Relaxed structures: CaPd3B

In CaPd3B, every Pd atom was replaced by Co, Cu or Au. Each began in the structure of CaPd3B, and the atoms and the lattice relaxed within its symmetry.

CaPd3B (P4mm), relaxed in r2SCAN+rVV10 (our DFT code):
{"group": "P4mm", "cell": {"a": 4.011, "c": 4.78}, "sites": [["B", "1b", 0.5, 0.5, 0.6823], ["Ca", "1a", 0, 0, 0.0058], ["Pd", "1b", 0.5, 0.5, 0.1119], ["Pd", "2c", 0, 0.5, 0.5179]]}

CaCo3B (Pm-3m), spin-polarized, unstable to distortion according to a learned potential, relaxed in PBEsol (our DFT code):
{"group": "Pm-3m", "cell": {"a": 3.914}, "sites": [["B", "1b", 0.5, 0.5, 0.5], ["Ca", "1a", 0, 0, 0], ["Co", "3c", 0, 0.5, 0.5]]}

CaCo3B (Pm-3m), spin-polarized, unstable to distortion according to a learned potential, relaxed in r2SCAN+rVV10 (our DFT code):
{"group": "Pm-3m", "cell": {"a": 4.009}, "sites": [["B", "1b", 0.5, 0.5, 0.5], ["Ca", "1a", 0, 0, 0], ["Co", "3c", 0, 0.5, 0.5]]}

CaCo3B (started in Pm-3m), spin-polarized, unstable to distortion according to a learned potential, relaxed in HSE06 (our DFT code) (doubtful):
{"group": "P4/mmm", "cell": {"a": 4.152, "c": 4.151}, "sites": [["B", "1d", 0.5, 0.5, 0.5], ["Ca", "1a", 0, 0, 0], ["Co", "1c", 0.5, 0.5, 0], ["Co", "2e", 0, 0.5, 0.5]]}

CaCu3B (P4mm), relaxed in PBEsol (our DFT code):
{"group": "P4mm", "cell": {"a": 4.018, "c": 4.206}, "sites": [["B", "1b", 0.5, 0.5, 0.6534], ["Ca", "1a", 0, 0, 0.9997], ["Cu", "1b", 0.5, 0.5, 0.1493], ["Cu", "2c", 0, 0.5, 0.5167]]}

CaCu3B (P4mm), relaxed in r2SCAN+rVV10 (our DFT code):
{"group": "P4mm", "cell": {"a": 4.027, "c": 4.219}, "sites": [["B", "1b", 0.5, 0.5, 0.6574], ["Ca", "1a", 0, 0, 0.9968], ["Cu", "1b", 0.5, 0.5, 0.1534], ["Cu", "2c", 0, 0.5, 0.5141]]}

CaCu3B (P4mm), relaxed in HSE06 (our DFT code):
{"group": "P4mm", "cell": {"a": 4.114, "c": 4.223}, "sites": [["B", "1b", 0.5, 0.5, 0.6384], ["Ca", "1a", 0, 0, 0.0072], ["Cu", "1b", 0.5, 0.5, 0.1404], ["Cu", "2c", 0, 0.5, 0.525]]}

CaAu3B (P4mm), relaxed in PBEsol (our DFT code):
{"group": "P4mm", "cell": {"a": 4.343, "c": 4.593}, "sites": [["Au", "1b", 0.5, 0.5, 0.1151], ["Au", "2c", 0, 0.5, 0.5265], ["B", "1b", 0.5, 0.5, 0.6533], ["Ca", "1a", 0, 0, 0.0146]]}

CaAu3B (P4mm), relaxed in AM05 (VASP):
{"group": "P4mm", "cell": {"a": 4.344, "c": 4.581}, "sites": [["Au", "1b", 0.5, 0.5, 0.1153], ["Au", "2c", 0, 0.5, 0.5268], ["B", "1b", 0.5, 0.5, 0.6519], ["Ca", "1a", 0, 0, 0.0152]]}

CaAu3B (P4mm), relaxed in r2SCAN+rVV10 (our DFT code):
{"group": "P4mm", "cell": {"a": 4.359, "c": 4.61}, "sites": [["Au", "1b", 0.5, 0.5, 0.1161], ["Au", "2c", 0, 0.5, 0.5256], ["B", "1b", 0.5, 0.5, 0.6558], ["Ca", "1a", 0, 0, 0.0127]]}

CaAu3B (P4mm), relaxed in HSE06 (our DFT code):
{"group": "P4mm", "cell": {"a": 4.421, "c": 4.57}, "sites": [["Au", "1b", 0.5, 0.5, 0.1122], ["Au", "2c", 0, 0.5, 0.5302], ["B", "1b", 0.5, 0.5, 0.6431], ["Ca", "1a", 0, 0, 0.0203]]}

CaCu3B (P4mm), held on the lattice of CaPd3B, relaxed in r2SCAN (our DFT code):
{"group": "P4mm", "cell": {"a": 4.027, "c": 4.8}, "sites": [["B", "1b", 0.5, 0.5, 0.648], ["Ca", "1a", 0, 0, 0.9774], ["Cu", "1b", 0.5, 0.5, 0.1894], ["Cu", "2c", 0, 0.5, 0.5106]]}

CaCu3B (P4mm), held on the lattice of CaPd3B, relaxed in PBEsol (our DFT code):
{"group": "P4mm", "cell": {"a": 4.01, "c": 4.731}, "sites": [["B", "1b", 0.5, 0.5, 0.6528], ["Ca", "1a", 0, 0, 0.9806], ["Cu", "1b", 0.5, 0.5, 0.178], ["Cu", "2c", 0, 0.5, 0.5123]]}

CaCu3B (P4mm), held on the lattice of CaPd3B, relaxed in r2SCAN+rVV10 (our DFT code):
{"group": "P4mm", "cell": {"a": 4.011, "c": 4.78}, "sites": [["B", "1b", 0.5, 0.5, 0.6529], ["Ca", "1a", 0, 0, 0.9772], ["Cu", "1b", 0.5, 0.5, 0.1861], ["Cu", "2c", 0, 0.5, 0.5098]]}

CaCu3B (P4mm), held on the lattice of CaPd3B, relaxed in HSE06 (our DFT code):
{"group": "P4mm", "cell": {"a": 4.052, "c": 4.757}, "sites": [["B", "1b", 0.5, 0.5, 0.6384], ["Ca", "1a", 0, 0, 0.982], ["Cu", "1b", 0.5, 0.5, 0.1756], ["Cu", "2c", 0, 0.5, 0.5199]]}
